Relaxed structures from a DFT study of interstitial H near the interface of Al2O3 on GaN(0001)

They can include metastable forms and reference structures, such as a clean host or a free molecule. Learned potentials proposed many of the starting structures, and made any amorphous part.

A periodic cell (Al52Ga75H5N75O79, charge +1), relaxed in r2SCAN:
286
Lattice="11.4785 0 0 -0.4415 11.47 0 -0.3313 -0.3754 23.6772" pbc="T T T"
N 7.848 5.491 0.037
N 0.787 10.082 0.04
N 8.728 2.454 0.115
N 2.518 4.002 0.073
N 10.942 4.78 0.13
N 6.53 0.166 0.231
N 0.326 1.684 0.192
N 4.738 6.257 0.183
N 6.952 8.547 0.157
N 3.894 9.356 0.193
N 1.673 7.056 0.255
N 10.032 7.829 0.301
N 9.146 10.886 0.293
Ga 5.15 1.478 0.67
Ga 2.148 2.192 0.7
Ga 7.341 3.733 0.676
Ga 2.536 10.622 0.746
Ga 10.464 3.002 0.773
Ga 4.302 4.458 0.755
Ga 1.215 5.237 0.802
Ga 9.562 5.998 0.807
Ga 6.547 6.743 0.779
Ga 3.469 7.566 0.826
Ga 0.332 8.351 0.836
Ga 5.658 9.822 0.829
Ga 10.959 11.333 0.801
Ga 8.289 0.728 0.853
Ga 8.672 9.08 0.891
N 5.175 1.436 2.66
N 2.103 2.196 2.67
N 10.492 2.965 2.722
N 7.384 3.722 2.674
N 4.298 4.48 2.715
N 1.218 5.255 2.744
N 6.522 6.778 2.735
N 2.532 10.616 2.709
N 10.946 11.368 2.741
N 8.278 0.687 2.779
N 9.6 6.007 2.755
N 3.428 7.554 2.761
N 0.344 8.322 2.77
N 8.713 9.084 2.81
N 5.64 9.848 2.765
Ga 3.423 0.93 3.338
Ga 5.631 3.207 3.333
Ga 6.498 0.18 3.363
Ga 0.344 1.692 3.355
Ga 8.716 2.48 3.369
Ga 2.539 3.968 3.359
Ga 10.931 4.742 3.385
Ga 7.829 5.489 3.364
Ga 4.755 6.263 3.357
Ga 1.663 7.035 3.391
Ga 10.047 7.795 3.387
Ga 6.948 8.559 3.404
Ga 3.86 9.35 3.369
Ga 0.787 10.104 3.398
Ga 9.169 10.878 3.393
N 6.51 0.174 5.314
N 3.415 0.925 5.301
N 0.337 1.685 5.314
N 8.729 2.463 5.326
N 5.635 3.212 5.295
N 2.532 3.972 5.321
N 10.932 4.738 5.34
N 7.837 5.502 5.317
N 4.753 6.275 5.312
N 1.655 7.029 5.339
N 10.051 7.794 5.338
N 6.96 8.572 5.346
N 3.858 9.344 5.323
N 0.774 10.094 5.344
N 9.175 10.87 5.341
Ga 5.177 1.437 5.941
Ga 4.308 4.486 5.925
Ga 3.425 7.549 5.939
Ga 5.632 9.857 5.94
Ga 11.379 -0.093 5.977
Ga 8.283 0.672 5.952
Ga 2.094 2.189 5.965
Ga 10.497 2.953 5.973
Ga 7.395 3.725 5.956
Ga 1.214 5.247 5.979
Ga 9.598 6.011 5.962
Ga 6.522 6.782 5.951
Ga 0.333 8.306 5.973
Ga 8.737 9.081 5.968
Ga 2.535 10.617 5.963
N -0.087 -0.105 7.934
N 8.292 0.66 7.906
N 5.167 1.435 7.895
N 2.086 2.186 7.934
N 10.506 2.94 7.937
N 7.398 3.724 7.914
N 4.309 4.494 7.875
N 9.591 6.005 7.916
N 6.533 6.8 7.901
N 3.422 7.55 7.892
N 0.334 8.292 7.929
N 8.758 9.08 7.922
N 5.636 9.867 7.885
N 2.523 10.61 7.922
N 1.205 5.246 7.954
Ga 6.515 0.185 8.527
Ga 8.727 2.439 8.541
Ga 5.622 3.215 8.512
Ga 2.561 3.969 8.527
Ga 4.764 6.281 8.487
Ga 6.973 8.604 8.509
Ga 3.875 9.341 8.492
Ga 3.414 0.92 8.557
Ga 0.333 1.657 8.611
Ga 10.891 4.736 8.569
Ga 7.83 5.513 8.562
Ga 1.668 7.041 8.554
Ga 10.051 7.772 8.573
Ga 0.763 10.066 8.575
Ga 9.186 10.87 8.571
N 4.78 6.299 10.424
N 6.984 8.66 10.446
N 3.879 9.351 10.432
N 6.505 0.233 10.466
N 3.389 0.907 10.545
N 8.729 2.444 10.483
N 5.607 3.221 10.458
N 2.59 3.967 10.49
N 10.862 4.736 10.547
N 7.795 5.517 10.535
N 1.694 7.02 10.545
N 10.054 7.738 10.531
N 0.773 10.001 10.549
N 9.22 10.88 10.524
N 0.33 1.625 10.612
Ga 1.211 5.207 10.984
Ga 3.488 7.575 11.043
Ga 2.534 10.568 11.031
Ga 5.167 1.463 11.136
Ga 10.464 2.923 11.134
Ga 7.376 3.701 11.059
Ga 4.361 4.539 11.07
Ga 6.509 6.871 11.077
Ga 8.771 9.105 11.081
Ga 5.641 9.929 11.059
Ga 8.282 0.658 11.178
Ga 2.096 2.211 11.162
Ga 0.321 8.214 11.224
Ga 9.522 6.009 11.271
Ga -0.513 11.268 11.298
H 8.302 0.597 12.713
O 1.075 5.033 12.816
O 6.552 7.431 12.841
O 7.281 3.315 12.882
O 4.74 4.724 12.941
O 3.861 7.609 12.87
O 9.077 8.976 12.915
O 5.335 10.127 12.873
O 4.886 1.656 12.988
O 1.831 2.464 12.998
O 2.582 10.451 13.011
O 10.389 3.01 13.08
O 9.02 6.15 13.135
O 0.235 7.859 13.14
O -0.224 10.736 13.117
H 2.686 9.499 13.209
Al 8.126 7.696 13.659
Al 5.587 3.197 13.762
Al 0.503 3.602 13.774
Al 5.295 8.519 13.805
Al 8.725 2.917 13.886
Al 4.073 6.134 13.855
Al 0.851 6.385 13.918
Al 4.198 11.177 13.945
Al 10.552 9.189 14.077
Al 1.051 11.1 14.408
Al 2.784 2.338 14.497
O 2.466 6.19 14.693
O 8.675 1.356 14.77
O -0.262 5.255 14.844
O 6.955 8.685 14.847
O 3.045 0.601 14.877
Al 9.352 5.765 14.913
O 4.252 9.569 14.942
O 4.12 3.432 14.98
O 5.057 6.938 15.053
O 9.624 7.655 15.094
O 5.579 0.542 15.181
O 8.95 4.062 15.161
O 0.693 9.533 15.225
O 9.443 10.278 15.217
O 0.427 0.737 15.323
O 6.658 2.986 15.253
O 1.351 3.095 15.323
Al 10.141 0.531 15.441
Al 7.102 1.234 15.679
O 7.519 5.992 15.674
Al 7.963 9.681 15.943
Al 6.488 7.373 16.12
Al 7.447 4.267 16.28
Al 2.51 6.535 16.429
Al 4.103 9.233 16.629
O 7.321 11.147 16.614
Al 4.692 0.882 16.693
Al 0.615 2.046 16.69
Al 4.317 3.933 16.692
Al -0.099 5.2 16.651
O 10.299 1.589 16.848
O 0.783 6.721 16.756
O 2.679 8.238 16.795
Al 0.952 8.885 16.868
O 9.761 5.872 16.956
Al 9.571 7.644 17.03
O 7.94 8.316 17.081
O 6.267 1.51 17.341
O 3.817 2.326 17.29
O 5.886 4.52 17.341
O 3.184 5.192 17.341
O 5.338 8.116 17.343
O 10.724 8.916 17.432
O 0.139 3.689 17.506
O 4.025 10.783 17.514
O 8.498 3.874 17.764
O 1.524 1.413 18.135
Al 9.499 2.499 18.089
Al 7.217 0.355 18.168
O 1.534 9.793 18.433
Al 9.042 5.403 18.708
O 8.521 1.22 18.849
Al 3.283 2.314 19.003
O 9.655 7.236 19.013
Al 5.063 7.691 19.048
Al 10.273 9.34 19.109
Al 1.558 -0.055 19.166
Al 5.871 4.64 19.177
O 5.931 10.781 19.294
O -0.617 11.048 19.286
Al 0.326 3.534 19.383
O 2.152 3.696 19.361
O 10.688 4.994 19.441
Al 2.914 5.34 19.373
O 4.623 6.017 19.359
O 1.637 6.645 19.413
O 3.741 8.815 19.448
O 8.684 10.147 19.356
Al 4.118 10.641 19.422
O 10.595 2.251 19.487
O 3.4 0.58 19.596
Al 9.916 0.545 19.723
O 4.806 3.264 19.661
O 7.509 5.214 19.699
Al 1.931 8.448 19.653
Al -0.233 6.691 19.843
O 6.49 8.076 19.938
Al 7.137 9.653 19.878
O 0.094 8.511 20.082
O 1.582 -0.307 21.121
O 6.727 2.081 21.34
O 0.532 3.666 21.303
O 3.035 5.16 21.297
O 3.974 10.615 21.348
O 9.353 0.642 21.439
O 3.384 2.284 21.526
O 5.784 4.774 21.526
O 2.026 8.627 21.474
Al 5.235 2.937 21.552
O 8.952 3.858 21.575
O 10.767 6.326 21.572
O 7.252 9.74 21.643
Al 3.147 0.45 21.686
Al 7.584 5.129 21.65
O 8.01 6.914 21.729
O 4.821 7.632 21.747
O 10.02 9.265 21.75
Al 0.468 9.582 21.775
Al 8.338 2.135 21.91
Al 2.229 3.657 21.862
Al 10.593 4.525 21.933
Al 6.62 8.059 21.901
Al 4.466 5.893 22.008
Al 3.651 8.987 22.018
Al 9.61 7.531 22.157
Al 8.764 10.48 22.155
H -0.032 1.286 22.848
H 6.234 -0.24 22.888
H 1.343 6.71 22.912
N 3.08 0.508 23.65
N 5.248 2.859 23.642

A periodic cell (Al52Ga75H5N75O79, charge +1), relaxed in r2SCAN:
286
Lattice="11.4785 0 0 -0.4415 11.47 0 -0.3313 -0.3754 23.6772" pbc="T T T"
N 7.858 5.502 0.036
N 0.795 10.096 0.037
N 8.737 2.462 0.111
N 2.522 4.01 0.087
N 10.953 4.79 0.13
N 6.537 0.177 0.236
N 0.335 1.693 0.195
N 4.749 6.269 0.164
N 6.961 8.56 0.152
N 3.904 9.37 0.192
N 1.683 7.066 0.253
N 10.046 7.838 0.287
N 9.155 10.895 0.285
Ga 5.159 1.491 0.678
Ga 2.157 2.198 0.708
Ga 7.352 3.743 0.677
Ga 2.544 10.632 0.75
Ga 10.471 3.012 0.773
Ga 4.313 4.472 0.752
Ga 1.223 5.248 0.808
Ga 9.572 6.01 0.803
Ga 6.554 6.755 0.773
Ga 3.481 7.576 0.819
Ga 0.342 8.363 0.832
Ga 5.668 9.833 0.831
Ga 10.965 11.342 0.801
Ga 8.298 0.737 0.853
Ga 8.684 9.088 0.884
N 5.182 1.446 2.67
N 2.109 2.205 2.679
N 10.496 2.975 2.725
N 7.392 3.733 2.679
N 4.304 4.494 2.717
N 1.224 5.267 2.749
N 6.526 6.791 2.735
N 2.538 10.625 2.715
N 10.949 11.378 2.744
N 8.283 0.696 2.781
N 9.606 6.019 2.754
N 3.434 7.566 2.758
N 0.35 8.334 2.769
N 8.718 9.094 2.809
N 5.645 9.859 2.768
Ga 3.429 0.94 3.346
Ga 5.636 3.219 3.336
Ga 6.503 0.189 3.371
Ga 0.349 1.701 3.36
Ga 8.721 2.487 3.374
Ga 2.546 3.979 3.362
Ga 10.936 4.753 3.384
Ga 7.835 5.501 3.362
Ga 4.759 6.276 3.36
Ga 1.669 7.048 3.392
Ga 10.053 7.806 3.388
Ga 6.952 8.572 3.408
Ga 3.866 9.36 3.375
Ga 0.792 10.115 3.402
Ga 9.173 10.888 3.399
N 6.51 0.182 5.325
N 3.419 0.936 5.31
N 0.341 1.693 5.322
N 8.73 2.467 5.335
N 5.636 3.222 5.302
N 2.535 3.982 5.326
N 10.934 4.748 5.341
N 7.84 5.515 5.319
N 4.752 6.29 5.319
N 1.657 7.042 5.345
N 10.053 7.807 5.342
N 3.861 9.357 5.332
N 0.777 10.105 5.349
N 6.957 8.589 5.355
N 9.173 10.881 5.351
Ga 4.31 4.498 5.929
Ga 3.424 7.567 5.949
Ga 11.38 -0.086 5.987
Ga 8.277 0.679 5.97
Ga 5.18 1.446 5.954
Ga 2.098 2.199 5.973
Ga 10.5 2.963 5.975
Ga 7.398 3.736 5.957
Ga 1.216 5.258 5.979
Ga 9.604 6.022 5.964
Ga 6.524 6.796 5.95
Ga 0.334 8.32 5.981
Ga 8.737 9.091 5.974
Ga 5.628 9.872 5.966
Ga 2.537 10.63 5.974
N -0.089 -0.102 7.945
N 8.273 0.663 7.932
N 5.166 1.446 7.909
N 2.089 2.196 7.942
N 10.507 2.95 7.94
N 7.401 3.734 7.915
N 4.31 4.509 7.883
N 9.599 6.016 7.92
N 6.533 6.813 7.902
N 3.413 7.572 7.909
N 0.332 8.309 7.939
N 8.753 9.086 7.929
N 5.623 9.886 7.925
N 2.523 10.628 7.931
N 1.205 5.254 7.955
Ga 8.729 2.446 8.539
Ga 5.625 3.225 8.514
Ga 2.561 3.98 8.533
Ga 4.762 6.301 8.477
Ga 6.969 8.616 8.52
Ga 3.855 9.366 8.532
Ga 6.494 0.205 8.587
Ga 3.416 0.929 8.583
Ga 0.333 1.663 8.609
Ga 10.896 4.744 8.576
Ga 7.835 5.525 8.553
Ga 1.654 7.048 8.555
Ga 10.053 7.784 8.581
Ga 0.775 10.08 8.602
Ga 9.181 10.875 8.578
N 4.771 6.334 10.419
N 8.733 2.444 10.482
N 5.618 3.243 10.457
N 2.594 3.98 10.499
N 7.804 5.526 10.523
N 10.056 7.745 10.541
N 6.978 8.662 10.459
N 3.842 9.368 10.49
N 9.199 10.881 10.528
N 6.449 0.258 10.565
N 3.388 0.922 10.556
N 0.326 1.624 10.602
N 10.87 4.738 10.561
N 1.673 7.02 10.554
N 0.788 10.012 10.57
Ga 7.393 3.711 11.035
Ga 1.213 5.207 11.015
Ga 3.457 7.574 10.992
Ga 10.472 2.92 11.131
Ga 4.368 4.564 11.054
Ga 6.511 6.864 11.07
Ga 8.764 9.105 11.095
Ga 5.623 9.91 11.084
Ga 8.271 0.666 11.19
Ga 5.094 1.544 11.222
Ga 2.091 2.213 11.156
Ga 0.318 8.235 11.245
Ga 2.518 10.606 11.194
Ga 9.528 6.011 11.273
Ga -0.526 11.266 11.286
H 8.334 0.614 12.724
O 6.569 7.365 12.844
O 7.338 3.33 12.867
O 4.885 4.862 12.852
O 1.138 5.012 12.857
O 3.756 7.464 12.945
O 9.072 8.947 12.925
O 5.307 9.911 12.902
O 4.616 2.13 13.041
O 1.829 2.419 12.989
O 10.424 2.986 13.075
O 9.035 6.114 13.137
O -0.247 10.7 13.079
O 2.564 10.77 13.088
O 0.257 7.846 13.167
H 3.054 7.952 13.41
Al 5.683 3.411 13.709
Al 8.151 7.649 13.669
Al 0.557 3.541 13.786
Al 8.776 2.884 13.863
Al 5.37 8.331 13.878
Al 0.801 6.347 13.959
Al 4.149 10.813 13.974
Al 4.034 5.779 14.135
Al 10.57 9.202 14.07
Al 3.005 2.417 14.347
Al 1.129 11.159 14.281
O 8.654 1.338 14.758
O -0.299 5.204 14.845
O 2.396 6.262 14.797
O 4.084 3.96 14.95
Al 9.329 5.718 14.928
O 6.972 8.601 14.87
O 5.562 0.433 14.955
O 4.217 9.337 14.987
O 0.428 0.803 15.138
O 5.094 6.827 15.061
O 9.656 7.62 15.1
O 3.103 0.768 15.15
O 6.566 2.992 15.239
O 8.942 3.997 15.169
O 0.728 9.65 15.225
O 9.45 10.248 15.208
O 1.473 3.127 15.302
Al 10.158 0.505 15.369
Al 7.026 1.164 15.57
O 7.52 5.93 15.629
Al 7.98 9.628 15.952
Al 6.517 7.298 16.166
Al 7.447 4.214 16.294
Al 4.514 0.846 16.463
O 7.262 11.082 16.547
Al 0.687 2 16.585
Al 2.357 6.525 16.56
Al 4.343 4.048 16.734
Al -0.182 5.075 16.652
Al 4.057 9.148 16.703
O 10.368 1.454 16.824
O 9.695 5.815 16.942
O 0.681 6.532 16.924
O 2.555 8.24 16.874
Al 0.964 9.157 16.897
Al 9.641 7.606 17.04
O 7.976 8.252 17.084
O 6.153 1.423 17.178
O 3.842 2.417 17.186
O 5.926 4.574 17.381
O 3.211 5.263 17.434
O 5.323 8.041 17.357
O 10.754 8.942 17.426
O 3.977 10.769 17.436
O 0.038 3.557 17.472
O 8.503 3.809 17.763
Al 9.573 2.454 18.005
Al 7.157 0.364 18.065
O 1.567 1.404 18.075
O 1.554 9.888 18.477
O 8.506 1.19 18.735
Al 9.053 5.356 18.693
Al 3.283 2.327 18.886
O 9.704 7.223 18.977
Al 5.07 7.686 19.084
Al 10.276 9.337 19.116
Al 1.543 0.009 19.207
Al 5.887 4.649 19.225
O 5.908 10.804 19.242
O 2.137 3.683 19.326
O -0.623 11.053 19.302
Al 0.317 3.488 19.373
O 10.72 4.972 19.4
Al 2.925 5.328 19.395
O 4.643 6.023 19.44
O 3.745 8.835 19.4
O 8.682 10.137 19.352
Al 4.093 10.677 19.361
O 10.577 2.212 19.481
O 1.678 6.657 19.458
O 3.407 0.632 19.58
O 4.79 3.275 19.638
Al 1.941 8.465 19.646
Al 9.865 0.522 19.681
O 7.54 5.212 19.705
Al -0.194 6.676 19.801
O 6.504 8.107 19.938
Al 7.115 9.702 19.872
O 0.112 8.515 20.065
O 1.586 -0.259 21.133
O 6.729 2.097 21.331
O 0.538 3.642 21.3
O 3.039 5.138 21.306
O 3.974 10.635 21.319
O 9.322 0.643 21.409
Al 5.228 2.938 21.546
O 5.801 4.772 21.51
O 10.773 6.317 21.538
O 2.039 8.669 21.464
O 3.409 2.296 21.57
O 8.967 3.863 21.578
O 7.241 9.771 21.64
Al 3.167 0.474 21.688
Al 7.604 5.136 21.653
O 8.019 6.928 21.725
O 4.825 7.654 21.735
O 10.029 9.274 21.734
Al 0.478 9.61 21.767
Al 8.34 2.142 21.901
Al 2.233 3.644 21.878
Al 10.609 4.522 21.93
Al 6.631 8.079 21.893
Al 4.476 5.903 21.979
Al 3.662 9.018 22.017
Al 9.63 7.532 22.138
Al 8.766 10.489 22.145
H 6.242 -0.227 22.892
H -0.017 1.296 22.851
H 1.35 6.714 22.91
N 3.091 0.515 23.659
N 5.261 2.87 23.651

A periodic cell (Al52Ga75H5N75O79, charge +1), relaxed in r2SCAN:
286
Lattice="11.4785 0 0 -0.4415 11.47 0 -0.3313 -0.3754 23.6772" pbc="T T T"
N 7.856 5.497 0.042
N 0.791 10.086 0.043
N 8.734 2.458 0.117
N 2.52 4.004 0.065
N 10.948 4.784 0.138
N 6.534 0.171 0.235
N 0.331 1.687 0.195
N 4.745 6.264 0.179
N 6.958 8.555 0.156
N 3.899 9.361 0.195
N 1.679 7.059 0.256
N 10.039 7.832 0.298
N 9.153 10.893 0.289
Ga 5.154 1.482 0.672
Ga 2.154 2.196 0.698
Ga 7.348 3.739 0.68
Ga 4.306 4.463 0.748
Ga 2.541 10.626 0.749
Ga 10.469 3.004 0.778
Ga 1.224 5.238 0.803
Ga 9.568 6.004 0.811
Ga 6.553 6.751 0.779
Ga 3.475 7.57 0.826
Ga 0.338 8.354 0.838
Ga 5.664 9.827 0.831
Ga 10.964 11.336 0.804
Ga 8.293 0.732 0.855
Ga 8.679 9.087 0.89
N 5.181 1.438 2.664
N 2.107 2.198 2.671
N 10.496 2.967 2.728
N 7.391 3.726 2.679
N 4.302 4.484 2.713
N 1.224 5.257 2.747
N 6.527 6.783 2.738
N 2.536 10.617 2.714
N 10.949 11.369 2.746
N 8.282 0.689 2.782
N 9.606 6.012 2.76
N 3.432 7.557 2.763
N 0.349 8.324 2.774
N 8.718 9.087 2.813
N 5.645 9.851 2.767
Ga 3.428 0.933 3.339
Ga 5.635 3.21 3.332
Ga 6.502 0.181 3.369
Ga 0.35 1.693 3.358
Ga 8.719 2.48 3.374
Ga 2.545 3.97 3.359
Ga 10.937 4.745 3.386
Ga 7.834 5.493 3.366
Ga 4.759 6.266 3.357
Ga 1.668 7.037 3.395
Ga 10.053 7.799 3.394
Ga 6.951 8.564 3.409
Ga 3.866 9.352 3.372
Ga 0.791 10.106 3.403
Ga 9.173 10.88 3.4
N 6.512 0.171 5.321
N 3.42 0.926 5.303
N 0.342 1.684 5.319
N 8.731 2.459 5.333
N 5.639 3.213 5.297
N 2.537 3.971 5.321
N 10.935 4.739 5.343
N 7.842 5.505 5.321
N 4.757 6.277 5.314
N 1.659 7.03 5.347
N 10.056 7.797 5.349
N 3.865 9.345 5.326
N 6.961 8.578 5.355
N 0.778 10.093 5.35
N 9.175 10.871 5.35
Ga 5.183 1.437 5.945
Ga 4.312 4.488 5.925
Ga 3.432 7.555 5.943
Ga 11.382 -0.095 5.982
Ga 8.28 0.67 5.965
Ga 2.099 2.188 5.968
Ga 10.5 2.952 5.974
Ga 7.399 3.727 5.957
Ga 1.219 5.244 5.978
Ga 9.604 6.011 5.965
Ga 6.526 6.785 5.954
Ga 0.339 8.308 5.985
Ga 8.738 9.082 5.976
Ga 5.631 9.861 5.963
Ga 2.543 10.617 5.964
N -0.088 -0.111 7.94
N 8.283 0.654 7.924
N 5.172 1.436 7.896
N 2.091 2.179 7.936
N 10.507 2.938 7.939
N 7.405 3.726 7.914
N 4.312 4.497 7.875
N 9.6 6.005 7.924
N 6.539 6.803 7.904
N 3.429 7.557 7.896
N 8.757 9.077 7.934
N 5.628 9.872 7.917
N 2.532 10.611 7.916
N 1.21 5.235 7.954
N 0.344 8.294 7.953
Ga 8.728 2.436 8.541
Ga 5.626 3.215 8.508
Ga 2.569 3.96 8.528
Ga 4.768 6.285 8.487
Ga 1.686 7.024 8.543
Ga 6.97 8.606 8.525
Ga 3.861 9.346 8.533
Ga 6.503 0.193 8.568
Ga 3.424 0.91 8.568
Ga 0.334 1.653 8.608
Ga 10.898 4.731 8.573
Ga 7.834 5.514 8.562
Ga 10.051 7.772 8.572
Ga 0.786 10.083 8.581
Ga 9.184 10.867 8.579
N 5.618 3.23 10.445
N 4.782 6.306 10.416
N 6.47 0.249 10.528
N 3.399 0.894 10.528
N 8.728 2.435 10.483
N 2.599 3.951 10.496
N 7.807 5.52 10.536
N 1.709 6.987 10.543
N 6.983 8.659 10.466
N 3.849 9.354 10.477
N 9.207 10.873 10.532
N 0.324 1.611 10.605
N 10.868 4.724 10.559
N 10.064 7.737 10.556
N 0.797 10.022 10.56
Ga 7.382 3.7 11.045
Ga 1.218 5.176 10.996
Ga 2.108 2.175 11.136
Ga 10.462 2.904 11.133
Ga 4.372 4.544 11.061
Ga 6.507 6.861 11.084
Ga 3.498 7.57 11.086
Ga 0.358 8.227 11.078
Ga 8.764 9.105 11.104
Ga 5.619 9.919 11.078
Ga 8.268 0.658 11.192
Ga 5.115 1.513 11.19
Ga 2.542 10.588 11.197
Ga 9.528 5.994 11.277
Ga -0.527 11.256 11.298
H 8.319 0.592 12.727
O 1.101 4.9 12.837
O 7.301 3.329 12.868
O 4.81 4.789 12.9
O 6.578 7.388 12.853
O 3.868 7.515 12.901
O 9.076 8.966 12.944
O 5.292 10.025 12.889
O 4.66 1.99 12.989
O 1.837 2.301 12.976
O 10.399 2.943 13.087
O 9.086 6.163 13.148
O -0.28 10.676 13.113
O 2.513 10.745 13.086
O 0.529 7.785 13.173
H 1.152 8.437 13.561
Al 0.566 3.403 13.741
Al 8.131 7.671 13.689
Al 5.615 3.328 13.756
Al 5.288 8.421 13.819
Al 8.722 2.91 13.894
Al 4.088 6.066 13.909
Al 0.922 6.189 13.986
Al 4.111 10.922 13.987
Al 10.411 9.329 14.186
Al 1.116 11.118 14.318
Al 2.997 2.323 14.36
O 8.649 1.354 14.78
O 2.497 6.126 14.767
O -0.27 5.252 14.892
Al 9.379 5.76 14.936
O 6.953 8.655 14.859
O 5.553 0.505 15.009
O 4.153 3.596 14.983
O 4.259 9.446 14.997
O 3.107 0.664 15.143
O 5.086 6.877 15.078
O 9.644 7.698 15.103
O 0.432 0.738 15.229
O 6.665 3.002 15.226
O 8.961 4.058 15.159
O 0.663 9.528 15.182
O 1.465 3.061 15.262
O 9.376 10.335 15.285
Al 10.147 0.585 15.422
Al 7.025 1.208 15.615
O 7.547 5.994 15.649
Al 7.897 9.683 15.979
Al 6.493 7.345 16.142
Al 7.454 4.264 16.272
Al 4.517 0.859 16.514
Al 2.5 6.529 16.494
Al 0.703 2.055 16.628
O 7.209 11.129 16.598
Al 4.323 3.962 16.717
Al -0.104 5.206 16.691
Al 4.102 9.205 16.692
O 10.36 1.633 16.806
O 0.771 6.73 16.787
O 2.656 8.238 16.812
Al 0.939 8.901 16.862
O 9.75 5.881 16.952
Al 9.569 7.655 17.051
O 7.93 8.306 17.098
O 6.145 1.496 17.225
O 3.795 2.367 17.271
O 5.906 4.55 17.349
O 3.194 5.21 17.413
O 5.337 8.078 17.369
O 10.715 8.941 17.429
O 0.221 3.691 17.48
O 4.006 10.79 17.486
O 8.504 3.875 17.755
Al 9.492 2.483 18.042
Al 7.108 0.404 18.114
O 1.528 1.409 18.117
O 1.523 9.805 18.43
Al 9.048 5.398 18.708
O 8.491 1.198 18.757
Al 3.297 2.317 18.974
O 9.664 7.238 19.007
Al 5.069 7.691 19.082
Al 10.277 9.354 19.117
Al 1.548 -0.041 19.164
Al 5.882 4.647 19.188
O 5.907 10.82 19.29
O -0.626 11.064 19.286
Al 0.33 3.512 19.36
O 2.16 3.679 19.4
O 10.713 4.997 19.395
Al 2.922 5.334 19.39
O 4.638 6.02 19.405
O 1.648 6.649 19.425
O 3.738 8.827 19.426
O 8.685 10.153 19.369
Al 4.099 10.661 19.396
O 10.559 2.254 19.455
O 3.389 0.594 19.598
Al 1.931 8.455 19.649
Al 9.875 0.54 19.688
O 4.817 3.268 19.659
O 7.522 5.217 19.704
Al -0.222 6.689 19.835
O 6.498 8.114 19.946
Al 7.12 9.704 19.882
O 0.095 8.514 20.08
O 1.579 -0.298 21.123
O 6.733 2.087 21.336
O 0.52 3.649 21.298
O 3.035 5.163 21.308
O 3.969 10.62 21.339
O 9.338 0.653 21.415
O 3.403 2.285 21.545
O 5.794 4.775 21.532
O 2.03 8.636 21.471
Al 5.238 2.939 21.553
O 8.957 3.865 21.578
O 10.76 6.315 21.558
O 7.245 9.77 21.649
Al 3.15 0.457 21.682
Al 7.591 5.137 21.657
O 8.011 6.926 21.73
O 4.825 7.644 21.741
O 10.024 9.27 21.749
Al 2.228 3.65 21.843
Al 0.472 9.591 21.777
Al 8.341 2.143 21.911
Al 10.598 4.519 21.943
Al 6.626 8.079 21.898
Al 4.473 5.9 22
Al 3.652 8.999 22.021
Al 8.768 10.493 22.148
Al 9.615 7.534 22.152
H 6.241 -0.237 22.891
H -0.027 1.29 22.851
H 1.351 6.711 22.913
N 5.257 2.863 23.647
N 3.084 0.509 23.652
